Relaxed structures from a DFT study of a regular Si-N bond near the interface of nitrided SiO2 on 4H-SiC(11-20)

They can include metastable forms and reference structures, such as a clean host or a free molecule. Learned potentials proposed many of the starting structures, and made any amorphous part.

A reaction's end (C68H6N12O61Si107), relaxed in r2SCAN:
254
Lattice="10.6618 0 0 0 10.0772 0 0.2082 1.0451 27.3764" pbc="T T T"
Si 2.632 0.179 0.598
C 2.722 2.14 0.561
Si 0.948 2.892 0.636
Si 8.013 0.409 0.727
Si 9.952 5.396 0.675
Si 6.199 7.824 0.709
C 6.3 9.698 0.698
Si 6.266 2.864 0.78
Si 4.585 5.297 0.776
Si 0.931 7.852 0.774
N 7.851 2.16 0.907
N 6.209 4.616 0.895
N 0.876 4.654 0.856
N 4.622 7.049 0.903
N 10.005 7.146 0.898
N 1.001 9.615 0.851
C 0.038 2.139 2.133
C 8.931 4.679 2.119
C 3.614 9.67 2.127
Si 0.071 0.25 2.171
Si 5.372 0.274 2.196
C 5.344 2.157 2.242
Si 3.579 2.756 2.201
Si 8.909 2.789 2.174
C 3.58 4.653 2.219
Si 1.817 5.285 2.207
Si 7.161 5.296 2.196
C 1.87 7.166 2.223
C 7.201 7.183 2.154
Si 3.642 7.764 2.206
Si 8.975 7.809 2.181
C 8.958 9.711 2.158
Si 2.714 0.231 3.71
Si 8.065 0.261 3.734
C 2.689 2.131 3.726
C 8.06 2.164 3.749
Si 0.914 2.765 3.724
Si 9.818 5.296 3.726
Si 6.293 7.811 3.731
C 0.933 9.7 3.742
C 6.281 9.704 3.726
Si 6.267 2.779 3.76
C 0.93 4.658 3.753
C 6.281 4.673 3.757
Si 4.49 5.287 3.761
C 4.512 7.188 3.765
C 9.826 7.197 3.751
Si 0.952 7.806 3.758
Si 0.055 0.254 5.285
Si 5.388 0.253 5.268
C 0.045 2.148 5.279
C 5.375 2.148 5.285
Si 3.594 2.764 5.274
Si 8.934 2.776 5.289
C 3.598 4.654 5.29
C 8.935 4.666 5.275
Si 1.82 5.287 5.293
Si 7.159 5.297 5.287
C 1.834 7.185 5.294
C 7.169 7.191 5.274
Si 3.613 7.81 5.29
Si 8.944 7.814 5.287
C 3.607 9.699 5.264
C 8.939 9.703 5.277
C 2.709 2.147 6.82
C 8.043 2.153 6.828
Si 0.934 2.772 6.824
Si 6.264 2.776 6.819
C 0.936 4.661 6.838
C 6.268 4.665 6.822
Si 4.489 5.291 6.824
Si 9.824 5.296 6.822
C 4.495 7.188 6.828
C 9.828 7.19 6.826
Si 0.942 7.812 6.829
Si 6.273 7.814 6.808
C 0.939 9.701 6.83
C 6.27 9.702 6.808
Si 2.714 10.331 6.813
Si 8.048 10.335 6.817
C 5.373 2.152 8.349
C 7.162 7.19 8.339
Si 5.379 10.335 8.342
C 10.708 2.152 8.369
Si 3.597 2.773 8.363
Si 8.932 2.776 8.368
C 3.598 4.661 8.36
C 8.935 4.665 8.364
Si 1.822 5.295 8.382
Si 7.159 5.297 8.353
C 1.828 7.19 8.367
Si 3.604 7.815 8.362
Si 8.939 7.813 8.36
C 3.601 9.704 8.357
C 8.937 9.703 8.357
Si 10.713 10.334 8.375
C 2.701 2.149 9.91
C 8.04 2.154 9.91
Si 0.926 2.776 9.919
Si 6.261 2.778 9.881
C 0.936 4.665 9.933
C 6.267 4.667 9.887
Si 4.485 5.297 9.887
Si 9.826 5.292 9.91
C 4.494 7.194 9.901
C 9.83 7.187 9.898
Si 0.942 7.811 9.907
Si 6.276 7.816 9.87
C 0.936 9.703 9.927
C 6.269 9.704 9.871
Si 2.71 10.332 9.904
Si 8.05 10.335 9.895
C 5.366 2.158 11.404
Si 3.578 2.774 11.448
C 3.588 4.663 11.421
Si 7.17 5.301 11.411
C 1.822 7.195 11.443
C 7.17 7.196 11.391
Si 3.6 7.817 11.44
Si 8.958 7.815 11.437
C 8.938 9.708 11.434
Si 5.381 10.336 11.398
C 10.711 2.161 11.466
Si 8.926 2.77 11.461
C 8.944 4.664 11.458
Si 1.808 5.289 11.503
C 3.593 9.713 11.451
Si 10.713 10.338 11.483
Si 6.251 2.771 12.944
C 6.252 4.667 12.942
Si 4.513 5.307 12.887
Si 6.281 7.812 12.925
C 6.284 9.697 12.923
C 8.01 2.136 13.014
C 2.664 2.164 13.05
Si 9.835 5.302 13.016
C 4.52 7.182 12.983
C 9.861 7.196 13.006
Si 0.976 7.82 13.01
Si 8.056 10.318 12.984
Si 2.692 10.352 13.007
Si 0.882 2.766 13.064
C 0.956 4.665 13.114
C 0.93 9.71 13.083
N 5.272 2.104 14.238
N 7.242 7.152 14.223
N 3.689 4.574 14.27
N 1.979 7.187 14.304
N 8.969 9.615 14.338
N 10.538 2.03 14.35
Si 7.15 5.393 14.397
Si 8.834 7.861 14.439
Si 5.37 10.428 14.363
Si 3.703 2.805 14.452
Si 8.934 2.78 14.534
C 8.839 4.675 14.511
Si 3.595 7.84 14.483
C 3.655 9.704 14.471
Si 10.566 10.349 14.566
Si 1.753 5.497 14.754
H 4.119 4.936 15.127
H 3.157 10.047 15.389
O 6.358 10.06 15.577
O 0.437 5.238 15.719
H 8.348 2.271 15.792
O 6.426 4.93 15.78
O 9.333 7.176 15.838
O 4.404 7.397 15.833
O 3.243 2.552 16.006
Si 9.58 5.556 15.964
O 0.418 9.871 16.067
O 2.631 5.487 16.167
H 2.091 5.754 16.915
Si 6.476 9.99 17.158
O 4.405 4.576 17.333
Si 5.942 5.011 17.31
Si 4.775 7.569 17.397
Si 3.445 3.299 17.454
O 9.17 5.097 17.468
O 7.868 9.325 17.57
O 6.524 1.394 17.746
O 5.247 9.089 17.685
Si 0.576 9.941 17.696
O 5.987 6.553 17.78
O 0.496 1.422 18.083
O 2.003 3.569 18.117
O 2.004 9.361 18.198
O 6.631 3.929 18.285
O 3.509 7.281 18.369
O 4.317 2.409 18.517
O 10.145 9.138 18.601
Si 5.931 2.519 18.712
Si 0.977 2.661 18.981
Si 9.743 4.983 18.977
Si 8.58 9.238 19.012
O 0.326 6.015 19.22
O 10.301 3.505 19.312
Si 2.794 8.425 19.267
O 7.925 7.956 19.754
O 8.595 5.411 20.044
O 3.961 9.215 20.047
O 8.3 10.516 19.982
O 6.355 2.266 20.232
O 1.776 2.174 20.292
O 1.815 7.784 20.389
Si 0.637 6.727 20.656
Si 8.438 6.847 20.803
Si 7.227 1.135 20.986
O 9.922 7.396 21.207
Si 4.559 9.723 21.454
O 6.148 10.084 21.454
Si 2.358 1.81 21.738
O 3.739 0.992 21.771
O 0.997 5.633 21.805
O 7.473 6.666 22.077
O 8.048 1.905 22.157
O 1.186 0.959 22.476
O 4.291 8.558 22.544
O 2.701 3.126 22.624
O 9.7 4.04 22.633
O 7.023 4.218 22.915
Si 8.324 3.245 23.037
Si 0.181 5.114 23.113
Si 6.845 5.787 23.304
O 5.306 6.289 23.568
O 10.161 6.32 23.923
Si 4.936 7.867 23.851
O 6.385 8.522 24.069
Si 1.028 10.846 24.073
Si 2.338 3.386 24.178
O 1.239 4.552 24.189
O 10.14 10.725 24.441
O 1.915 9.591 24.53
O 8.566 2.784 24.58
O 7.69 5.956 24.686
O 1.649 2.069 24.816
O 8.893 8.236 25.017
O 7.571 10.507 25.016
O 3.612 3.748 25.086
Si 9.109 6.636 25.093
O 4.005 8.213 25.143
Si 8.895 1.33 25.198
Si 7.443 8.918 25.195
Si 2.853 9.172 25.776
Si 4.045 4 26.618
O 9.568 6.126 26.561
O 6.933 8.393 26.631
O 3.394 10.494 26.617
O 9.172 1.319 26.784
O 5.597 3.482 26.828
H 0.412 3.63 26.777
O 4.111 5.629 26.843
O 1.886 8.372 26.8
H 5.971 11.089 27.182

A reaction's end (C68H6N12O61Si107), relaxed in HSE06:
254
Lattice="10.6618 0 0 0 10.0772 0 0.2082 1.0451 27.3764" pbc="T T T"
Si 2.627 0.163 0.614
C 2.718 2.124 0.574
Si 8.009 0.402 0.738
Si 0.945 2.878 0.651
Si 9.948 5.382 0.7
Si 6.197 7.812 0.733
C 6.297 9.687 0.716
Si 6.258 2.849 0.8
Si 4.585 5.278 0.793
Si 0.932 7.837 0.79
N 7.841 2.148 0.928
N 0.87 4.638 0.871
N 6.205 4.599 0.915
N 4.627 7.029 0.925
N 10.009 7.13 0.92
N 1 9.599 0.869
C 0.032 2.123 2.141
C 8.927 4.664 2.136
C 3.613 9.654 2.139
Si 0.068 0.234 2.181
Si 5.368 0.26 2.21
Si 3.573 2.739 2.209
Si 8.903 2.773 2.187
C 3.574 4.636 2.231
Si 1.812 5.268 2.216
Si 7.158 5.28 2.211
C 1.873 7.148 2.234
C 7.202 7.167 2.169
Si 3.644 7.747 2.219
Si 8.976 7.794 2.193
C 8.956 9.696 2.165
C 5.336 2.141 2.257
Si 2.711 0.214 3.715
Si 8.06 0.245 3.737
C 2.682 2.113 3.731
Si 0.908 2.748 3.726
Si 9.814 5.28 3.732
Si 6.292 7.795 3.74
C 0.931 9.683 3.747
C 6.279 9.687 3.735
C 8.053 2.147 3.757
Si 6.262 2.763 3.768
C 0.926 4.641 3.755
C 6.276 4.657 3.766
Si 4.487 5.271 3.767
C 4.513 7.171 3.774
C 9.826 7.18 3.758
Si 0.951 7.79 3.761
Si 0.05 0.237 5.283
Si 5.384 0.237 5.272
C 5.369 2.131 5.289
C 10.7 2.13 5.276
Si 3.589 2.748 5.274
Si 8.928 2.759 5.29
C 3.594 4.638 5.291
C 8.929 4.649 5.275
Si 1.818 5.271 5.286
Si 7.156 5.281 5.292
C 1.835 7.167 5.292
C 7.169 7.175 5.279
Si 3.612 7.794 5.292
Si 8.942 7.798 5.287
C 3.605 9.683 5.266
C 8.936 9.686 5.278
C 2.703 2.131 6.816
C 8.035 2.135 6.824
Si 0.928 2.755 6.812
Si 6.258 2.759 6.819
C 0.93 4.643 6.82
C 6.263 4.648 6.824
Si 4.486 5.275 6.822
Si 9.82 5.279 6.813
C 4.496 7.171 6.827
C 9.828 7.172 6.819
Si 0.941 7.795 6.819
Si 6.271 7.798 6.809
C 0.937 9.684 6.824
C 6.267 9.686 6.809
Si 2.711 10.315 6.809
Si 8.043 10.319 6.813
C 5.366 2.136 8.346
C 10.7 2.132 8.348
C 8.927 4.646 8.35
C 1.83 7.171 8.348
C 7.162 7.174 8.339
Si 8.936 7.797 8.346
C 8.933 9.686 8.349
Si 5.375 10.32 8.34
Si 3.591 2.758 8.355
Si 8.924 2.757 8.358
C 3.594 4.646 8.354
Si 1.819 5.277 8.351
Si 7.153 5.281 8.352
Si 3.604 7.798 8.356
C 3.599 9.687 8.35
Si 10.708 10.316 8.362
C 2.697 2.134 9.898
C 8.028 2.135 9.895
Si 0.919 2.753 9.886
Si 6.253 2.763 9.875
C 0.924 4.643 9.882
C 6.26 4.651 9.885
Si 4.486 5.28 9.883
Si 9.811 5.274 9.886
C 4.499 7.177 9.892
C 9.829 7.169 9.874
Si 0.944 7.795 9.879
Si 6.275 7.801 9.868
C 0.936 9.684 9.909
C 6.267 9.688 9.867
Si 2.711 10.316 9.894
Si 8.044 10.319 9.884
C 5.366 2.148 11.402
C 10.689 2.13 11.418
Si 8.905 2.746 11.443
Si 3.578 2.764 11.437
C 8.908 4.641 11.429
C 3.603 4.656 11.415
Si 1.819 5.268 11.408
Si 7.136 5.286 11.421
C 1.839 7.174 11.402
C 7.165 7.182 11.393
Si 3.617 7.801 11.429
Si 8.951 7.801 11.401
C 3.601 9.696 11.437
C 8.93 9.692 11.421
Si 5.387 10.325 11.396
Si 10.706 10.311 11.458
C 0.912 4.628 12.948
Si 9.823 5.285 12.938
C 9.874 7.173 12.927
Si 0.978 7.798 12.945
Si 6.302 7.799 12.943
C 6.284 9.693 12.931
C 2.651 2.147 13.015
C 8.002 2.127 13.013
Si 0.873 2.722 12.983
Si 6.236 2.77 12.953
C 6.247 4.661 12.996
Si 4.464 5.286 12.972
C 4.535 7.17 12.992
Si 2.695 10.34 12.98
Si 8.062 10.301 12.987
C 0.939 9.684 13.055
N 5.213 2.141 14.226
N 1.986 7.122 14.24
N 7.299 7.14 14.235
N 10.554 2.015 14.284
N 3.47 4.626 14.284
N 9.003 9.583 14.319
Si 3.632 2.87 14.443
Si 1.861 5.365 14.374
Si 7.217 5.384 14.445
Si 3.583 7.83 14.449
Si 8.906 7.822 14.389
Si 5.345 10.459 14.353
Si 8.974 2.766 14.506
C 8.973 4.667 14.524
C 3.644 9.692 14.455
Si 10.591 10.346 14.549
H 3.134 10.051 15.358
O 6.343 10.117 15.567
O 0.892 5.167 15.686
O 9.581 7.096 15.688
H 8.4 2.267 15.772
O 6.422 4.959 15.789
Si 9.949 5.503 15.894
O 4.144 7.336 15.893
O 3.156 2.505 15.967
O 0.467 9.956 16.044
H 1.163 7.696 16.114
O 4.115 4.66 17.119
O 1.041 7.794 17.068
Si 5.694 5.044 17.212
Si 6.413 10.018 17.151
Si 3.319 3.278 17.399
O 9.553 5.093 17.4
Si 4.624 7.618 17.409
H 1.77 7.311 17.482
O 5.143 9.127 17.601
O 7.777 9.331 17.602
O 6.426 1.418 17.748
Si 0.608 9.81 17.706
O 5.783 6.556 17.764
O 1.874 3.487 18.047
O 0.377 1.327 18.092
O 6.382 4 18.224
O 3.368 7.389 18.411
O 4.225 2.479 18.486
O 2.039 9.619 18.509
O 10.09 9.111 18.604
Si 5.831 2.558 18.694
Si 0.895 2.558 18.958
Si 9.893 4.986 18.977
Si 8.547 9.274 19.019
O 10.273 3.466 19.349
O 0.487 5.946 19.365
Si 2.806 8.539 19.425
O 7.912 8.014 19.809
O 8.644 5.478 19.894
O 8.259 10.576 19.95
O 4.109 9.159 20.126
O 6.312 2.319 20.2
O 1.738 2.164 20.283
O 1.839 7.852 20.526
Si 0.7 6.74 20.764
Si 8.463 6.846 20.761
Si 7.226 1.223 20.965
O 9.936 7.359 21.227
Si 4.61 9.779 21.523
O 6.176 10.196 21.538
O 3.717 1.017 21.735
Si 2.325 1.816 21.724
O 1.079 5.7 21.948
O 7.492 6.612 22.025
O 8.086 2.001 22.094
O 1.188 0.939 22.485
O 2.665 3.124 22.628
O 4.318 8.646 22.631
O 9.695 4.138 22.669
Si 8.343 3.29 23.042
O 7.015 4.224 22.956
Si 0.209 5.149 23.197
Si 6.863 5.805 23.292
O 5.327 6.319 23.559
Si 4.96 7.885 23.891
O 10.229 6.361 24.021
O 6.419 8.516 24.102
Si 1.044 10.819 24.08
Si 2.341 3.359 24.194
O 1.222 4.501 24.262
O 1.921 9.559 24.542
O 10.159 10.717 24.466
O 8.597 2.774 24.561
O 7.721 5.991 24.662
O 1.686 2.026 24.825
O 7.584 10.514 25.032
O 3.617 3.729 25.098
Si 9.121 6.657 25.134
O 8.914 8.255 25.08
Si 8.911 1.332 25.204
O 4.024 8.205 25.185
Si 7.46 8.928 25.23
Si 2.854 9.157 25.795
Si 4.044 3.984 26.631
O 9.535 6.116 26.603
O 3.387 10.479 26.637
O 6.934 8.401 26.655
O 9.165 1.335 26.793
O 5.593 3.467 26.849
H 0.414 3.616 26.791
O 1.884 8.362 26.816
O 4.112 5.609 26.863
H 5.966 11.073 27.201

A reaction's end (C68H6N12O61Si107), relaxed in HSE06:
254
Lattice="10.6618 0 0 0 10.0772 0 0.2082 1.0451 27.3764" pbc="T T T"
Si 2.634 0.161 0.612
C 2.724 2.122 0.574
Si 8.013 0.393 0.745
Si 0.951 2.874 0.652
Si 9.955 5.38 0.693
Si 6.2 7.806 0.724
C 6.302 9.68 0.715
Si 6.264 2.843 0.797
Si 4.591 5.274 0.793
Si 0.941 7.834 0.783
N 7.848 2.14 0.926
N 0.877 4.635 0.868
N 6.212 4.594 0.911
N 4.63 7.025 0.92
N 10.017 7.127 0.915
N 1.008 9.596 0.866
C 0.04 2.119 2.141
C 8.935 4.659 2.131
C 3.619 9.649 2.135
Si 0.076 0.23 2.182
Si 5.375 0.254 2.209
Si 3.58 2.735 2.21
Si 8.91 2.768 2.186
C 3.581 4.632 2.23
Si 1.819 5.264 2.215
Si 7.165 5.275 2.207
C 1.879 7.144 2.229
C 7.209 7.162 2.16
Si 3.65 7.742 2.217
Si 8.984 7.789 2.191
C 8.963 9.691 2.169
C 5.344 2.136 2.255
Si 2.718 0.21 3.715
Si 8.068 0.24 3.74
C 2.69 2.109 3.731
Si 0.916 2.744 3.728
Si 9.822 5.275 3.73
Si 6.3 7.79 3.735
C 0.938 9.678 3.747
C 6.286 9.682 3.733
C 8.061 2.143 3.756
Si 6.27 2.759 3.767
C 0.934 4.637 3.755
C 6.284 4.652 3.763
Si 4.495 5.266 3.767
C 4.52 7.167 3.771
C 9.833 7.175 3.756
Si 0.958 7.786 3.759
Si 0.058 0.233 5.285
Si 5.392 0.232 5.271
C 0.047 2.126 5.277
C 5.377 2.127 5.286
Si 3.596 2.743 5.276
Si 8.937 2.755 5.291
C 3.602 4.633 5.292
C 8.938 4.645 5.275
Si 1.826 5.266 5.289
Si 7.164 5.277 5.29
C 1.842 7.163 5.29
C 7.177 7.17 5.274
Si 3.619 7.79 5.291
Si 8.95 7.793 5.288
C 3.612 9.679 5.265
C 8.944 9.682 5.279
C 2.712 2.126 6.818
C 8.044 2.132 6.825
Si 0.937 2.751 6.816
Si 6.267 2.755 6.816
C 0.94 4.639 6.824
C 6.272 4.644 6.82
Si 4.495 5.271 6.823
Si 9.83 5.275 6.815
C 4.504 7.167 6.824
C 9.836 7.168 6.821
Si 0.949 7.79 6.821
Si 6.279 7.794 6.806
C 0.945 9.679 6.826
C 6.275 9.681 6.807
Si 2.719 10.311 6.811
Si 8.052 10.315 6.815
C 5.375 2.132 8.34
Si 7.163 5.278 8.348
C 7.171 7.17 8.333
Si 5.383 10.316 8.339
C 10.71 2.128 8.354
Si 3.599 2.751 8.361
Si 8.934 2.754 8.361
C 3.603 4.64 8.357
C 8.938 4.643 8.353
Si 1.828 5.272 8.359
C 1.838 7.166 8.35
Si 3.612 7.793 8.355
Si 8.946 7.793 8.351
C 3.606 9.683 8.351
C 8.942 9.682 8.351
Si 10.717 10.312 8.367
C 2.706 2.13 9.907
C 8.038 2.133 9.896
Si 0.929 2.748 9.897
Si 6.262 2.76 9.868
C 0.94 4.638 9.896
C 6.271 4.649 9.879
Si 4.493 5.275 9.883
Si 9.83 5.272 9.892
C 4.506 7.171 9.888
C 9.84 7.167 9.883
Si 0.953 7.79 9.885
Si 6.285 7.798 9.862
C 0.944 9.678 9.914
C 6.274 9.685 9.866
Si 2.717 10.313 9.897
Si 8.052 10.316 9.886
C 5.374 2.145 11.384
C 10.695 2.116 11.428
Si 8.915 2.747 11.445
C 3.603 4.643 11.429
C 8.934 4.642 11.433
Si 1.82 5.272 11.436
Si 7.169 5.286 11.401
C 1.841 7.172 11.407
C 7.183 7.182 11.38
Si 3.618 7.802 11.421
Si 8.967 7.799 11.417
C 3.604 9.693 11.437
C 8.937 9.69 11.425
Si 5.39 10.325 11.394
Si 3.588 2.744 11.458
Si 10.716 10.295 11.467
Si 6.22 2.763 12.945
Si 4.542 5.316 12.888
Si 6.306 7.814 12.915
C 6.288 9.7 12.928
C 2.663 2.133 13.035
C 8.002 2.138 13.012
Si 0.881 2.714 12.985
C 0.918 4.619 12.97
C 6.282 4.66 12.957
Si 9.834 5.291 12.961
C 4.557 7.179 12.959
C 9.877 7.175 12.972
Si 1.004 7.754 12.992
Si 2.705 10.323 12.993
Si 8.056 10.315 12.977
C 0.946 9.662 13.075
N 5.186 2.128 14.179
N 2.034 7.028 14.216
N 7.276 7.149 14.211
N 10.545 2.006 14.315
N 3.666 4.682 14.311
N 8.98 9.602 14.316
Si 7.214 5.397 14.408
Si 3.576 7.784 14.436
Si 8.865 7.852 14.406
Si 5.341 10.469 14.352
Si 8.953 2.778 14.512
C 8.955 4.691 14.54
Si 1.782 5.238 14.524
C 3.654 9.652 14.46
Si 10.573 10.32 14.54
Si 3.553 2.813 14.582
O 1.96 3.583 15.238
H 4.123 5.036 15.155
H 3.146 9.993 15.37
H 1.197 3.085 15.556
O 6.339 10.168 15.584
H 8.382 2.279 15.781
O 6.406 4.97 15.751
O 0.73 5.503 15.782
O 9.401 7.204 15.802
Si 9.807 5.623 15.946
O 4.198 7.244 15.853
O 0.421 9.899 16.062
O 3.654 2.252 16.183
O 4.197 4.623 17.11
Si 5.778 5.038 17.222
Si 6.345 10.028 17.162
O 9.385 5.121 17.429
Si 4.62 7.567 17.382
Si 3.471 3.21 17.489
O 5.089 9.096 17.555
O 7.713 9.352 17.626
Si 0.505 9.938 17.698
O 6.334 1.393 17.84
O 5.824 6.551 17.764
O 1.966 3.428 18.008
O 0.358 1.404 18.123
O 6.499 3.994 18.203
O 1.927 9.412 18.263
O 3.396 7.312 18.402
O 10.046 9.105 18.528
O 4.299 2.636 18.762
Si 5.915 2.603 18.787
Si 0.948 2.626 18.979
Si 9.834 5.029 18.974
Si 8.508 9.254 19.016
O 10.337 3.542 19.341
O 0.402 6.041 19.294
Si 2.738 8.473 19.311
O 7.884 7.981 19.788
O 8.622 5.454 19.967
O 3.952 9.253 20.036
O 8.313 10.539 19.994
O 1.764 2.161 20.284
O 6.497 2.405 20.255
O 1.792 7.868 20.477
Si 0.647 6.769 20.724
Si 8.434 6.849 20.787
Si 7.267 1.194 20.995
O 9.901 7.403 21.227
Si 4.56 9.764 21.439
O 6.131 10.181 21.409
Si 2.337 1.822 21.741
O 3.718 1.01 21.779
O 1.013 5.689 21.877
O 7.472 6.623 22.053
O 8.09 1.914 22.192
O 1.173 0.968 22.481
O 4.334 8.587 22.522
O 2.677 3.139 22.625
O 9.701 4.081 22.677
O 7.025 4.21 22.953
Si 8.339 3.259 23.074
Si 0.19 5.141 23.164
Si 6.849 5.787 23.306
O 5.316 6.309 23.559
Si 4.949 7.887 23.837
O 10.185 6.344 23.982
O 6.398 8.534 24.07
Si 1.022 10.848 24.077
Si 2.34 3.385 24.188
O 1.246 4.553 24.224
O 1.904 9.593 24.537
O 10.139 10.73 24.456
O 8.58 2.787 24.61
O 7.698 5.976 24.68
O 1.652 2.067 24.814
O 7.57 10.513 25.035
O 3.616 3.732 25.099
Si 9.106 6.649 25.124
O 4.002 8.231 25.118
O 8.89 8.246 25.054
Si 8.897 1.329 25.218
Si 7.439 8.925 25.212
Si 2.849 9.173 25.774
Si 4.048 3.983 26.632
O 9.55 6.122 26.588
O 6.914 8.395 26.636
O 3.39 10.486 26.624
O 9.17 1.31 26.802
O 5.597 3.465 26.846
H 0.42 3.614 26.79
O 1.893 8.368 26.803
O 4.117 5.608 26.861
H 5.975 11.072 27.2
